Relaxed structures from a DFT study of interstitial H near the interface of Al2O3 on As-terminated In0.5Ga0.5As(001)

They can include metastable forms and reference structures, such as a clean host or a free molecule. Learned potentials proposed many of the starting structures, and made any amorphous part.

A periodic cell (Al58As56Ga24H5In24O81, charge +1), relaxed in r2SCAN:
248
Lattice="11.849 0 0 0 11.7451 0 -0.5169 -0.4714 31.2563" pbc="T T T"
As 7.965 2.084 0.223
As 4.127 4.676 0.188
As 0.903 0.738 0.26
As 8.12 7.725 0.259
As 10.658 4.85 0.394
H 5.228 5.709 0.379
As 0.672 6.52 0.478
As 4.448 10.421 0.479
As 9.581 9.702 0.625
In 11.785 2.784 1.595
Ga 8.523 0.017 1.742
In 5.747 2.94 1.689
In 5.898 8.663 1.702
Ga 2.682 11.585 1.692
Ga 2.597 5.681 1.867
Ga 9.023 5.95 1.867
In 11.66 8.615 1.882
As 4.123 1.39 3.095
As 10.083 1.398 3.114
As 7.404 4.436 3.1
As 4.128 7.227 3.108
As 1.434 10.125 3.239
As 1.418 4.133 3.319
As 7.324 10.198 3.281
As 10.144 7.298 3.531
Ga 8.703 2.855 4.596
In 5.734 5.784 4.644
In 11.638 11.642 4.64
In 5.68 -0.056 4.67
Ga 2.874 2.794 4.734
Ga 2.821 8.679 4.683
In 11.734 5.673 4.802
Ga 8.708 8.791 4.824
As 1.444 1.319 6.127
As 7.343 1.394 6.095
As 4.144 10.171 6.149
As 10.037 4.248 6.169
As 4.205 4.289 6.165
As 1.478 7.218 6.171
As 7.3 7.26 6.158
As 10.109 10.222 6.219
Ga 8.703 -0.058 7.611
In 11.69 2.791 7.612
Ga 2.817 5.746 7.624
Ga 8.679 5.771 7.609
In 11.702 8.684 7.649
Ga 2.775 11.611 7.636
In 5.782 2.817 7.652
In 5.735 8.723 7.664
As 4.162 1.334 9.092
As 10.078 1.355 9.085
As 1.427 4.293 9.065
As 7.345 4.319 9.111
As 4.15 7.207 9.09
As 10.056 7.223 9.081
As 1.436 10.155 9.122
As 7.358 10.21 9.083
Ga 2.792 2.826 10.533
Ga 8.736 2.843 10.535
In 5.771 -0.107 10.606
In 11.667 -0.115 10.568
In 11.636 5.722 10.55
In 5.715 5.757 10.599
Ga 2.788 8.644 10.566
Ga 8.708 8.728 10.56
As 1.401 1.405 11.995
As 7.379 1.426 12.025
As 1.374 7.187 12.009
As 7.321 7.25 12.014
As 4.2 10.074 12
As 10.089 4.229 12.056
As 4.133 4.255 12.063
As 10.089 10.177 12.051
Ga 2.802 -0.139 13.308
Ga 8.669 5.732 13.412
Ga 8.77 -0.006 13.486
Ga 2.68 5.687 13.489
In -0.179 8.667 13.522
In -0.155 2.806 13.61
In 5.802 2.856 13.566
In 5.765 8.656 13.609
As 4.145 1.26 14.794
As 1.441 10.265 14.823
As 4.017 7.127 14.94
As 9.979 7.154 14.885
As 7.426 10.285 14.898
As 10.137 1.351 15.145
As 1.398 4.264 15.147
As 7.326 4.436 15.059
Ga 8.795 8.796 16.327
Ga 2.856 8.868 16.283
In 5.629 -0.195 16.369
Ga 2.786 2.535 16.413
Ga 8.705 2.939 16.461
In 11.533 5.794 16.494
In -0.083 -0.224 16.621
In 5.525 5.729 16.587
As 0.766 7.982 17.51
As 6.591 7.981 17.516
H 8.426 0.331 17.726
As 2.129 0.597 17.791
As 7.322 1.372 17.752
As 4.562 3.515 17.769
As 10.654 9.474 17.941
As 4.679 9.613 17.875
As 9.983 4.508 18.239
H 1.098 7.697 18.961
Al 2.992 3.96 19.434
O 9.584 -0.252 19.743
O 1.39 4.664 19.752
O 6.866 5.891 19.825
Al -0.18 3.738 19.855
Al 6.908 7.838 19.91
O -0.014 1.949 19.967
Al 8.624 5.703 19.963
Al 1.566 1.05 20.086
Al 7.454 1.74 20.175
O 6.923 9.605 20.202
O 4.49 0.358 20.318
O 8.765 7.477 20.398
Al 10.387 1.041 20.491
O 9.123 2.326 20.516
Al 8.31 10.663 20.521
O 3.804 5.162 20.565
Al 5.596 10.816 20.598
Al 4.494 1.975 20.742
O 2.727 2.511 20.68
O 6.094 2.8 20.7
O 7.101 0.166 20.935
Al 5.462 5.741 20.874
Al 2.113 5.842 21.042
O 5.44 7.507 21.09
O 1.145 -0.125 21.292
O 2.617 7.517 21.42
O 11.134 3.854 21.585
O 8.731 4.95 21.594
O 0.37 6.39 21.605
Al 9.842 8.239 21.651
O -0.311 8.889 21.854
O 9.12 9.863 21.88
Al 9.325 3.315 22.007
Al 4.13 8.312 22.009
O 4.709 10.033 22.007
O 10.489 0.729 22.275
O 6.229 5.125 22.407
Al 1.068 7.842 22.412
Al 0.653 10.393 22.371
O 4.412 2.645 22.496
Al 6.172 3.324 22.454
O 1.97 4.754 22.499
O 7.785 2.544 22.642
Al 0.169 4.983 22.62
Al 2.696 3.176 22.68
Al 7.918 5.895 22.905
O 9.287 7.153 22.981
O 1.918 9.385 23.064
Al 9.736 10.853 23.204
Al 11.405 1.838 23.327
O 1.238 2.4 23.294
Al 4.777 10.967 23.567
O 5.877 0.73 23.748
O 10.09 2.986 23.668
O 4.094 7.714 23.721
O 11.408 10.731 23.817
O 8.455 0.002 23.996
Al 7.463 1.462 23.999
O 3.518 0.503 24.121
O 1.236 7.269 24.114
O 7.09 7.055 24.217
O 6.106 3.137 24.313
O 11.43 5.16 24.306
Al 4.624 1.934 24.415
O 8.305 4.847 24.371
O 6.111 9.989 24.363
O 9.051 9.422 24.541
O 3.217 3.282 24.608
Al 8.812 7.7 24.615
Al 2.574 8.542 24.58
Al 5.397 7.174 24.766
Al 9.946 4.288 24.882
O 3.75 9.959 24.867
Al 7.698 10.425 24.941
O -0.04 1.409 25.022
Al 6.678 4.614 25.093
Al 1.532 2.397 25.184
O 5.119 5.47 25.263
Al 0.83 6.015 25.328
Al -0.13 -0.287 25.386
Al 3 -0.304 25.669
O 7.899 1.648 25.791
Al 3.61 4.597 25.79
O 9.569 6.934 25.95
O 2.504 5.897 25.952
Al 5.293 9.837 25.984
O 1.343 10.723 25.952
O 0.987 3.732 26.186
O 2.436 1.298 26.289
O 4.933 1.942 26.259
O 5.325 8.075 26.302
O 9.86 3.443 26.43
O 2.238 8.419 26.36
O 10.306 0.008 26.456
Al 9.533 1.649 26.569
O 7.086 10.253 26.586
Al 6.556 2.308 26.742
O 6.818 4.072 26.742
O 0.306 6.678 26.908
O 4.366 11.079 26.921
Al 10.589 7.51 27.226
O 11.154 9.208 27.274
Al 1.13 9.518 27.341
O 3.5 3.837 27.447
Al 3.509 2.013 27.524
Al 2.149 6.94 27.486
Al 1.106 3.697 27.93
Al 5.219 7.594 28.021
Al 10.608 10.787 27.952
Al 7.709 9.998 28.232
O 9.391 1.912 28.348
Al 9.694 3.692 28.272
Al 6.761 4.819 28.336
O 3.841 6.523 28.285
O 8.401 8.439 28.347
O 6.897 1.987 28.409
O 6.593 6.556 28.414
O 0.434 11.133 28.36
O 1.803 2.163 28.595
O 11.354 4.101 28.652
O 1.684 5.307 28.685
O 1.787 8.449 28.721
O 4.68 9.148 28.737
O 9.06 11.092 28.707
Al 4.832 11.186 28.65
O 8.467 4.889 28.752
O 10.333 6.741 28.827
O 4.449 1.295 28.907
Al 3.635 4.864 28.976
O 6.586 11.149 29.007
Al 8.438 6.837 29.078
Al 8.024 0.795 29.192
O 5.426 4.067 29.202
Al 1.34 0.58 29.329
Al -0.101 5.719 29.343
O 2.895 11.107 29.28
Al 5.681 2.325 29.696
Al 3.108 9.158 29.65
H 3.198 11.28 30.229
H 9.496 9.418 30.452

A periodic cell (Al58As56Ga24H5In24O81, charge -1), relaxed in r2SCAN:
248
Lattice="11.849 0 0 0 11.7451 0 -0.5169 -0.4714 31.2563" pbc="T T T"
As 3.907 4.638 0.012
H 0.378 11.563 0.169
As 8.183 7.609 0.296
As 1.338 0.974 0.37
As 8.851 1.637 0.396
As 10.637 4.756 0.393
H 5.212 5.301 0.398
As 0.645 6.407 0.479
As 3.584 9.356 0.601
As 9.717 9.506 0.69
In 6.407 2.554 1.159
In 5.888 8.613 1.547
In 11.502 2.638 1.665
Ga 2.626 5.601 1.814
Ga 2.973 11.423 1.765
Ga 9.055 5.809 1.925
In 11.808 8.484 1.918
Ga 8.825 11.52 1.9
As 4.449 1.346 2.907
As 7.475 4.184 3.035
As 4.242 7.064 3.117
As 1.449 3.974 3.232
As 7.352 10.04 3.256
As 1.52 10.059 3.302
As 10.231 1.167 3.435
As 10.236 7.172 3.544
Ga 3.012 2.655 4.56
In 5.818 5.563 4.577
In 5.758 11.596 4.625
Ga 8.777 2.742 4.659
Ga 2.932 8.536 4.653
In -0.01 5.516 4.776
Ga 8.738 8.627 4.795
In -0.029 11.462 4.874
As 7.397 1.262 6.13
As 4.262 4.129 6.132
As 7.352 7.081 6.136
As 4.232 10.07 6.135
As 1.637 1.251 6.16
As 10.121 4.16 6.204
As 1.547 7.102 6.158
As 10.124 10.044 6.263
In -0.06 2.684 7.587
In 5.828 2.693 7.648
Ga 2.889 5.621 7.582
Ga 8.753 5.673 7.618
In 5.811 8.594 7.614
Ga 8.76 11.565 7.626
In -0.091 8.533 7.652
Ga 2.9 11.507 7.65
As 4.237 1.234 9.146
As 10.152 1.259 9.075
As 1.496 4.196 9.07
As 7.395 4.215 9.107
As 4.208 7.104 9.069
As 10.109 7.116 9.125
As 1.496 10.052 9.104
As 7.402 10.087 9.091
Ga 2.847 2.737 10.542
Ga 8.795 2.749 10.516
Ga 2.842 8.547 10.543
In -0.117 11.532 10.55
In -0.148 5.613 10.554
In 5.769 5.664 10.58
Ga 8.759 8.64 10.569
In 5.842 11.528 10.621
As 1.437 1.325 12.001
As 7.435 1.347 12.029
As 1.423 7.105 12.01
As 7.356 7.169 12.018
As 4.235 9.989 12.007
As 10.128 4.142 12.064
As 4.177 4.186 12.071
As 10.133 10.111 12.053
Ga 2.841 11.535 13.308
Ga 8.707 5.658 13.406
Ga 8.821 -0.067 13.491
Ga 2.721 5.614 13.493
In -0.135 8.597 13.503
In -0.121 2.726 13.615
In 5.846 2.784 13.554
In 5.8 8.581 13.608
As 4.172 1.208 14.796
As 1.459 10.21 14.821
As 4.041 7.066 14.947
As 10.008 7.102 14.872
As 7.458 10.232 14.893
As 7.348 4.382 15.058
As 10.159 1.302 15.172
As 1.419 4.202 15.155
Ga 8.822 8.744 16.318
Ga 2.879 8.82 16.267
In 5.662 -0.243 16.36
Ga 2.806 2.475 16.421
Ga 8.718 2.904 16.473
In 11.55 5.75 16.488
In 5.555 5.685 16.593
In -0.059 11.471 16.626
As 0.783 7.939 17.51
As 6.604 7.959 17.509
H 8.426 0.318 17.766
As 2.133 0.554 17.813
As 7.318 1.353 17.769
As 4.555 3.494 17.788
As 10.671 9.427 17.939
As 4.677 9.58 17.856
As 9.952 4.537 18.248
H 1.11 7.648 18.962
Al 2.973 3.999 19.424
O 9.599 -0.219 19.742
O 1.371 4.709 19.726
Al -0.202 3.788 19.85
O 6.853 5.936 19.831
O -0.034 2.001 19.947
Al 6.895 7.89 19.907
Al 8.607 5.754 19.985
Al 1.541 1.099 20.082
Al 7.438 1.782 20.19
O 6.917 9.666 20.18
O 4.517 0.415 20.307
O 8.743 7.533 20.406
Al 10.376 1.088 20.497
O 9.102 2.37 20.523
O 3.785 5.225 20.529
Al 8.313 10.713 20.518
O 2.706 2.548 20.634
Al 5.613 10.88 20.634
Al 4.477 2.038 20.722
O 6.09 2.849 20.697
Al 5.44 5.799 20.869
O 7.114 0.211 20.964
Al 2.092 5.906 21.007
O 5.421 7.569 21.072
O 1.097 -0.059 21.296
O 2.601 7.584 21.38
O 11.11 3.911 21.573
O 8.708 5.009 21.619
O 0.347 6.452 21.552
Al 9.809 8.3 21.667
O -0.346 8.952 21.831
O 9.09 9.927 21.897
Al 9.292 3.365 22.016
Al 4.112 8.374 21.996
O 4.701 10.094 22.009
O 10.464 0.788 22.276
O 6.196 5.182 22.395
Al 1.045 7.912 22.357
Al 0.596 10.46 22.378
O 4.384 2.73 22.463
Al 6.147 3.382 22.453
O 1.951 4.835 22.47
Al 0.143 5.055 22.593
O 7.759 2.6 22.662
Al 2.689 3.27 22.712
Al 7.877 5.953 22.934
O 9.254 7.222 22.995
O 1.887 9.455 23.022
Al 9.672 10.916 23.247
Al 11.384 1.908 23.31
O 1.206 2.506 23.266
Al 4.744 11.042 23.576
O 10.064 3.049 23.664
O 4.066 7.764 23.697
O 5.837 0.806 23.758
O 11.357 10.773 23.831
O 1.201 7.334 24.041
O 8.43 0.123 24.051
O 3.486 0.585 24.105
Al 7.396 1.569 24.07
O 7.045 7.148 24.176
O 6.081 3.191 24.301
O 11.374 5.242 24.267
O 8.258 4.908 24.403
O 6.086 10.083 24.368
Al 4.596 2.006 24.457
Al 2.539 8.607 24.542
O 8.991 9.527 24.528
O 3.196 3.371 24.59
Al 8.741 7.803 24.61
Al 5.361 7.22 24.76
O 3.706 10.027 24.832
Al 9.918 4.339 24.886
O -0.039 1.454 24.97
Al 7.654 10.538 24.985
Al 1.483 2.473 25.162
Al 6.652 4.615 25.161
O 5.11 5.516 25.281
Al 0.783 6.106 25.27
Al -0.175 -0.213 25.395
Al 2.968 -0.228 25.658
Al 3.562 4.687 25.796
O 7.769 1.677 25.906
O 2.452 5.986 25.878
O 9.461 7.059 25.969
Al 5.261 9.9 25.981
O 1.303 10.838 25.984
O 0.91 3.801 26.147
O 2.411 1.391 26.24
O 4.894 2.086 26.293
O 5.285 8.14 26.273
O 2.167 8.513 26.294
O 9.8 3.491 26.426
O 10.279 0.124 26.468
Al 9.427 1.714 26.624
O 7.034 10.299 26.61
O 6.803 4.093 26.805
O 0.236 6.788 26.804
O 4.375 11.199 26.839
Al 6.481 2.343 26.966
Al 10.55 7.603 27.201
O 11.091 9.313 27.233
Al 1.081 9.612 27.339
O 3.343 3.946 27.438
Al 2.077 7.045 27.435
Al 3.408 2.135 27.508
Al 1.067 3.773 27.898
Al 5.173 7.678 28.008
Al 10.538 10.871 27.963
O 3.772 6.63 28.177
Al 9.639 3.767 28.3
Al 7.6 10.093 28.287
O 9.274 2.011 28.367
Al 6.704 4.907 28.372
O 6.551 6.645 28.4
O 8.311 8.545 28.447
O 0.351 11.185 28.444
Al 4.688 -0.428 28.611
O 1.726 2.194 28.551
O 11.308 4.177 28.629
O 1.579 5.452 28.601
O 1.717 8.509 28.646
O 6.777 2.135 28.686
O 4.671 9.231 28.711
O 8.971 11.177 28.661
O 4.325 1.411 28.849
O 8.424 4.983 28.763
O 10.309 6.831 28.801
Al 3.531 5.04 28.981
O 6.464 11.27 29.028
O 5.284 4.243 29.132
Al 8.398 6.915 29.094
O 2.906 11.076 29.114
Al 1.518 0.522 29.267
Al 7.954 0.862 29.31
Al -0.137 5.795 29.334
Al 3.042 9.317 29.544
Al 5.344 2.54 29.823
H 9.536 9.371 30.515

A periodic cell (Al58As56Ga24H5In24O81, charge -1), relaxed in r2SCAN:
248
Lattice="11.849 0 0 0 11.7451 0 -0.5169 -0.4714 31.2563" pbc="T T T"
As 3.907 4.642 0.017
As 1.022 0.612 0.276
As 8.208 7.579 0.308
As 8.799 1.669 0.389
As 10.648 4.708 0.402
H 5.194 5.343 0.393
As 0.622 6.414 0.467
As 4.28 10.101 0.54
As 9.71 9.515 0.668
In 6.375 2.57 1.161
In 11.682 2.567 1.549
In 6.023 8.499 1.723
Ga 2.583 5.58 1.783
Ga 2.801 11.7 1.78
Ga 9.091 5.788 1.935
In 11.786 8.508 1.902
Ga 8.863 11.554 1.877
As 4.434 1.436 2.953
As 7.478 4.197 3.025
As 4.191 7.084 3.086
As 1.445 3.987 3.245
As 1.582 10.047 3.238
As 7.418 10.088 3.302
As 10.275 1.232 3.372
As 10.244 7.191 3.546
In 5.835 5.601 4.546
Ga 3.031 2.728 4.597
Ga 8.803 2.755 4.635
In 5.753 11.63 4.616
Ga 2.943 8.575 4.669
In -0.009 5.54 4.776
Ga 8.78 8.661 4.826
In -0.001 11.489 4.784
As 1.647 1.262 6.134
As 7.416 1.285 6.113
As 4.288 4.199 6.142
As 7.364 7.111 6.126
As 4.251 10.095 6.139
As 10.126 4.175 6.199
As 1.561 7.122 6.155
As 10.185 10.089 6.25
In -0.047 2.692 7.57
In 5.852 2.725 7.632
Ga 2.901 5.66 7.597
Ga 8.759 5.689 7.61
In 5.828 8.615 7.617
Ga 2.906 11.535 7.644
Ga 8.786 11.592 7.607
In -0.066 8.562 7.652
As 4.251 1.266 9.128
As 10.163 1.283 9.071
As 1.503 4.212 9.058
As 7.406 4.238 9.108
As 4.22 7.136 9.079
As 10.119 7.14 9.109
As 1.513 10.078 9.107
As 7.425 10.113 9.077
Ga 2.855 2.758 10.535
Ga 8.804 2.769 10.515
In -0.144 5.63 10.541
In -0.111 11.553 10.548
In 5.776 5.683 10.582
Ga 2.854 8.575 10.551
Ga 8.772 8.659 10.561
In 5.854 11.552 10.603
As 1.445 1.345 11.996
As 7.441 1.364 12.025
As 1.426 7.123 12.001
As 7.366 7.189 12.013
As 4.25 10.017 12.003
As 4.18 4.204 12.068
As 10.136 4.164 12.06
As 10.14 10.128 12.051
Ga 2.846 -0.192 13.304
Ga 8.71 5.675 13.406
Ga 8.823 -0.053 13.488
Ga 2.721 5.631 13.488
In -0.132 8.608 13.501
In -0.119 2.742 13.611
In 5.847 2.797 13.551
In 5.808 8.599 13.603
As 4.172 1.224 14.796
As 1.463 10.223 14.814
As 4.045 7.084 14.937
As 10.01 7.116 14.875
As 7.462 10.245 14.894
As 7.347 4.395 15.054
As 10.159 1.317 15.167
As 1.419 4.218 15.152
Ga 2.879 8.831 16.263
Ga 8.823 8.757 16.323
In 5.66 -0.232 16.357
Ga 2.801 2.489 16.419
Ga 8.715 2.916 16.473
In 11.547 5.758 16.494
In 5.548 5.695 16.588
In -0.061 11.48 16.618
As 0.785 7.949 17.507
As 6.604 7.964 17.511
H 8.418 0.328 17.762
As 2.127 0.565 17.809
As 7.311 1.364 17.763
As 4.543 3.509 17.788
As 10.673 9.438 17.943
As 4.679 9.589 17.853
As 9.944 4.535 18.247
H 1.12 7.666 18.959
Al 2.954 3.987 19.429
O 9.57 -0.235 19.74
O 1.35 4.694 19.733
O 6.832 5.924 19.834
O -0.055 1.981 19.948
Al -0.22 3.769 19.852
Al 6.874 7.874 19.913
Al 8.587 5.74 19.986
Al 1.523 1.081 20.084
Al 7.413 1.77 20.188
O 6.893 9.646 20.193
O 4.484 0.395 20.312
O 8.726 7.518 20.408
Al 10.351 1.072 20.495
O 9.079 2.356 20.519
O 3.761 5.208 20.541
Al 8.287 10.698 20.523
O 2.686 2.533 20.637
Al 5.582 10.858 20.63
Al 4.451 2.015 20.735
O 6.061 2.831 20.699
Al 5.418 5.783 20.873
O 7.084 0.197 20.954
Al 2.067 5.889 21.019
O 5.395 7.551 21.076
O 1.083 -0.084 21.295
O 2.574 7.566 21.395
O 11.086 3.892 21.573
O 8.686 4.991 21.618
O 0.322 6.436 21.567
Al 9.79 8.284 21.672
O 11.483 8.933 21.847
O 9.071 9.911 21.896
Al 9.269 3.345 22.015
Al 4.085 8.353 22.007
O 4.673 10.073 22.011
O 10.442 0.773 22.273
O 6.175 5.163 22.398
Al 1.021 7.89 22.385
Al 0.581 10.441 22.385
O 4.36 2.708 22.471
Al 6.122 3.364 22.455
O 1.922 4.812 22.477
Al 0.114 5.036 22.598
O 7.735 2.58 22.658
Al 2.663 3.249 22.716
Al 7.857 5.935 22.935
O 9.236 7.202 22.996
O 1.861 9.431 23.045
Al 9.654 10.897 23.248
Al 11.357 1.884 23.316
O 1.182 2.477 23.271
Al 4.723 11.018 23.578
O 10.037 3.027 23.662
O 4.041 7.741 23.706
O 5.813 0.785 23.758
O 11.338 10.771 23.832
O 8.407 0.102 24.045
O 3.464 0.561 24.106
Al 7.372 1.547 24.067
O 1.179 7.305 24.07
O 7.027 7.13 24.173
O 6.059 3.168 24.302
O 11.348 5.217 24.271
O 8.236 4.888 24.403
O 6.067 10.061 24.366
Al 4.571 1.983 24.459
O 8.974 9.508 24.525
O 3.171 3.354 24.591
Al 8.723 7.784 24.61
Al 2.51 8.585 24.572
Al 5.343 7.197 24.755
O 3.688 10.001 24.842
Al 9.892 4.314 24.885
O -0.074 1.448 24.988
Al 7.635 10.518 24.983
Al 1.456 2.461 25.165
Al 6.632 4.592 25.161
O 5.094 5.493 25.282
Al 0.771 6.048 25.29
Al -0.194 -0.227 25.403
Al 2.945 -0.248 25.657
Al 3.546 4.665 25.8
O 7.743 1.653 25.902
O 2.449 5.977 25.891
O 9.441 7.044 25.972
Al 5.243 9.879 25.982
O 1.287 10.805 25.958
O 0.896 3.813 26.139
O 2.381 1.374 26.235
O 4.862 2.07 26.295
O 5.273 8.115 26.267
O 2.151 8.503 26.339
O 9.777 3.466 26.423
O 10.244 0.09 26.462
Al 9.403 1.686 26.619
O 7.017 10.277 26.607
O 6.785 4.069 26.802
O 0.223 6.755 26.817
O 4.363 11.189 26.832
Al 6.454 2.32 26.96
Al 10.54 7.578 27.198
O 11.074 9.284 27.252
O 3.316 3.924 27.441
Al 2.057 7.021 27.449
Al 1.062 9.621 27.368
Al 3.366 2.11 27.518
Al 1.05 3.755 27.9
Al 5.163 7.643 27.993
Al 10.518 10.85 27.968
O 3.753 6.611 28.19
Al 9.618 3.74 28.296
Al 7.575 10.078 28.285
O 9.251 1.986 28.362
Al 6.688 4.873 28.371
O 6.536 6.611 28.393
O 0.346 11.177 28.381
O 8.267 8.526 28.461
Al 4.664 -0.42 28.601
O 1.698 2.177 28.553
O 11.285 4.157 28.619
O 1.56 5.43 28.608
O 6.754 2.121 28.68
O 1.697 8.486 28.701
O 4.653 9.195 28.689
O 8.947 11.158 28.665
O 8.405 4.954 28.766
O 10.279 6.81 28.796
O 4.301 1.399 28.854
Al 3.511 5.016 28.98
O 6.437 11.257 29.016
O 5.26 4.223 29.128
Al 8.373 6.891 29.081
O 2.868 11.056 29.068
Al 1.459 0.505 29.327
Al 7.932 0.847 29.307
Al -0.167 5.773 29.328
Al 3.039 9.318 29.502
Al 5.327 2.525 29.822
H 9.542 9.343 30.491
H 4.762 10.642 31.246

A periodic cell (Al58As56Ga24H5In24O81, charge +1), relaxed in r2SCAN:
248
Lattice="11.849 0 0 0 11.7451 0 -0.5169 -0.4714 31.2563" pbc="T T T"
H 5.217 11.18 0.027
As 7.907 2.053 0.231
As 4.124 4.674 0.189
As 1.891 1.672 0.315
As 8.121 7.697 0.268
As 10.61 4.819 0.377
H 5.174 5.78 0.353
As 0.642 6.473 0.432
As 9.561 9.681 0.627
As 4.222 10.159 0.568
In 11.74 2.772 1.586
Ga 8.48 -0.012 1.73
In 5.722 2.985 1.684
Ga 2.721 -0.007 1.79
In 5.936 8.552 1.751
Ga 2.559 5.622 1.85
Ga 9.027 5.934 1.883
In 11.663 8.574 1.851
As 10.075 1.349 3.085
As 7.404 4.436 3.111
As 4.099 7.177 3.116
As 4.231 1.399 3.194
As 1.431 10.148 3.178
As 1.38 4.115 3.339
As 7.304 10.18 3.288
As 10.163 7.29 3.534
Ga 8.721 2.856 4.579
In 11.645 11.628 4.636
Ga 2.871 2.799 4.744
In 5.733 5.77 4.665
Ga 2.825 8.692 4.653
In 5.735 -0.068 4.755
In 11.752 5.68 4.83
Ga 8.718 8.78 4.818
As 1.445 1.309 6.126
As 7.398 1.403 6.124
As 10.044 4.244 6.17
As 4.204 4.284 6.183
As 1.492 7.244 6.172
As 7.304 7.258 6.16
As 4.14 10.159 6.157
As 10.115 10.215 6.218
Ga 8.734 -0.06 7.633
In 11.696 2.786 7.613
Ga 2.824 5.758 7.628
Ga 8.681 5.764 7.611
Ga 2.775 11.604 7.642
In 5.793 2.813 7.659
In 5.739 8.715 7.672
In 11.706 8.685 7.658
As 4.168 1.327 9.092
As 10.099 1.355 9.104
As 1.431 4.296 9.06
As 7.35 4.317 9.119
As 4.157 7.204 9.103
As 10.059 7.218 9.082
As 1.439 10.153 9.132
As 7.365 10.208 9.084
Ga 2.798 2.827 10.53
Ga 8.742 2.84 10.543
In -0.169 -0.117 10.587
In 5.777 -0.111 10.61
In 11.64 5.718 10.552
In 5.721 5.752 10.61
Ga 2.793 8.642 10.575
Ga 8.712 8.724 10.563
As 1.412 1.409 12.001
As 7.383 1.424 12.029
As 1.377 7.184 12.011
As 7.328 7.249 12.019
As 4.206 10.072 12.005
As 10.094 4.227 12.061
As 4.136 4.25 12.066
As 10.092 10.172 12.054
Ga 2.81 -0.139 13.313
Ga 8.674 5.73 13.418
Ga 8.774 -0.009 13.49
Ga 2.683 5.683 13.492
In -0.176 8.663 13.525
In -0.15 2.804 13.615
In 5.805 2.852 13.571
In 5.77 8.654 13.615
As 4.148 1.258 14.8
As 1.443 10.264 14.822
As 4.02 7.123 14.939
As 9.983 7.152 14.89
As 7.431 10.284 14.902
As 10.14 1.348 15.147
As 7.328 4.434 15.06
As 1.401 4.262 15.151
Ga 8.798 8.794 16.332
Ga 2.858 8.865 16.281
In 5.634 -0.196 16.373
Ga 2.787 2.53 16.418
Ga 8.708 2.939 16.465
In 11.536 5.79 16.499
In -0.08 -0.227 16.624
In 5.526 5.726 16.589
As 0.771 7.979 17.51
As 6.593 7.979 17.514
H 8.428 0.331 17.725
As 2.13 0.59 17.795
As 7.324 1.371 17.753
As 4.559 3.515 17.771
As 10.659 9.471 17.945
As 4.679 9.61 17.871
As 9.982 4.503 18.237
H 1.108 7.698 18.962
Al 2.987 3.963 19.435
O 9.579 -0.26 19.735
O 1.382 4.665 19.746
O 6.862 5.892 19.82
Al -0.181 3.729 19.853
Al 6.903 7.838 19.91
O -0.012 1.939 19.969
Al 8.619 5.704 19.96
Al 1.569 1.04 20.094
Al 7.453 1.738 20.178
O 6.919 9.604 20.2
O 4.489 0.357 20.306
O 8.761 7.477 20.397
Al 10.386 1.03 20.487
O 9.126 2.319 20.506
Al 8.306 10.661 20.524
O 3.796 5.167 20.563
Al 5.592 10.813 20.597
Al 4.494 1.974 20.733
O 2.725 2.51 20.673
O 6.092 2.802 20.687
O 7.096 0.164 20.934
Al 5.457 5.742 20.871
Al 2.099 5.849 21.039
O 5.432 7.507 21.084
O 1.159 -0.137 21.302
O 2.603 7.52 21.43
O 11.127 3.855 21.577
O 8.727 4.949 21.588
O 0.354 6.396 21.602
Al 9.842 8.239 21.651
O -0.317 8.892 21.878
O 9.119 9.863 21.88
Al 9.321 3.312 21.994
Al 4.122 8.306 22.011
O 4.699 10.027 21.997
O 10.495 0.712 22.266
Al 6.172 3.326 22.442
O 6.229 5.126 22.4
Al 1.054 7.83 22.442
Al 0.655 10.391 22.391
O 4.413 2.644 22.483
O 1.953 4.753 22.487
O 7.781 2.536 22.623
Al 0.154 4.988 22.615
Al 2.694 3.182 22.668
Al 7.92 5.899 22.901
O 9.296 7.15 22.978
O 1.897 9.367 23.097
Al 9.741 10.841 23.216
Al 11.4 1.824 23.321
O 1.232 2.399 23.278
Al 4.773 10.958 23.559
O 5.879 0.722 23.744
O 10.077 2.968 23.653
O 4.093 7.703 23.719
O 11.418 10.751 23.842
O 8.463 0.011 23.996
Al 7.46 1.465 23.994
O 3.519 0.492 24.086
O 1.231 7.225 24.135
O 7.098 7.068 24.201
O 6.113 3.132 24.296
O 11.409 5.147 24.299
O 6.114 9.977 24.345
Al 4.619 1.93 24.395
O 8.306 4.848 24.366
O 9.057 9.435 24.524
O 3.216 3.31 24.576
Al 8.815 7.712 24.605
Al 2.568 8.515 24.598
Al 5.407 7.18 24.757
Al 9.938 4.264 24.868
O 3.739 9.946 24.857
Al 7.696 10.432 24.931
O -0.05 1.435 25.028
Al 6.682 4.606 25.084
Al 1.524 2.43 25.153
O 5.137 5.475 25.244
Al -0.126 -0.26 25.414
Al 0.844 5.931 25.355
Al 3.004 -0.299 25.65
O 7.888 1.645 25.796
Al 3.627 4.616 25.768
O 2.538 5.93 25.952
O 9.558 6.972 25.959
Al 5.302 9.837 25.967
O 1.336 10.778 26.033
O 0.996 3.807 26.142
O 2.449 1.33 26.21
O 4.925 1.971 26.232
O 5.327 8.075 26.296
O 9.858 3.436 26.425
O 2.214 8.45 26.379
O 10.317 0.025 26.492
Al 9.516 1.649 26.582
O 7.091 10.252 26.573
Al 6.542 2.312 26.737
O 6.82 4.072 26.734
O 4.423 11.132 26.837
O 0.312 6.64 26.934
Al 10.616 7.523 27.207
O 11.153 9.225 27.289
O 3.51 3.857 27.416
Al 1.133 9.561 27.405
Al 3.485 2.041 27.476
Al 2.165 6.964 27.481
Al 1.102 3.684 27.906
Al 5.226 7.595 28.02
Al 10.579 10.793 27.99
Al 7.641 10.026 28.245
Al 9.686 3.697 28.27
Al 6.755 4.81 28.331
O 3.845 6.526 28.279
O 9.353 1.927 28.356
O 6.862 2.022 28.415
O 6.596 6.547 28.4
O 8.329 8.474 28.41
O 1.799 2.132 28.486
O 0.371 11.108 28.516
O 11.35 4.114 28.622
Al 4.73 11.247 28.592
O 8.462 4.894 28.747
O 1.701 5.281 28.678
O 1.766 8.41 28.742
O 4.707 9.139 28.74
O 9.009 11.11 28.718
O 10.315 6.764 28.805
O 4.401 1.338 28.874
Al 3.623 4.869 28.954
Al 8.421 6.844 29.048
O 2.914 11.007 29.037
O 6.507 11.191 28.988
Al 7.973 0.814 29.185
O 5.407 4.088 29.203
Al 1.539 0.485 29.292
Al -0.084 5.748 29.262
Al 3.087 9.282 29.522
Al 5.626 2.341 29.685
H 9.438 9.401 30.443
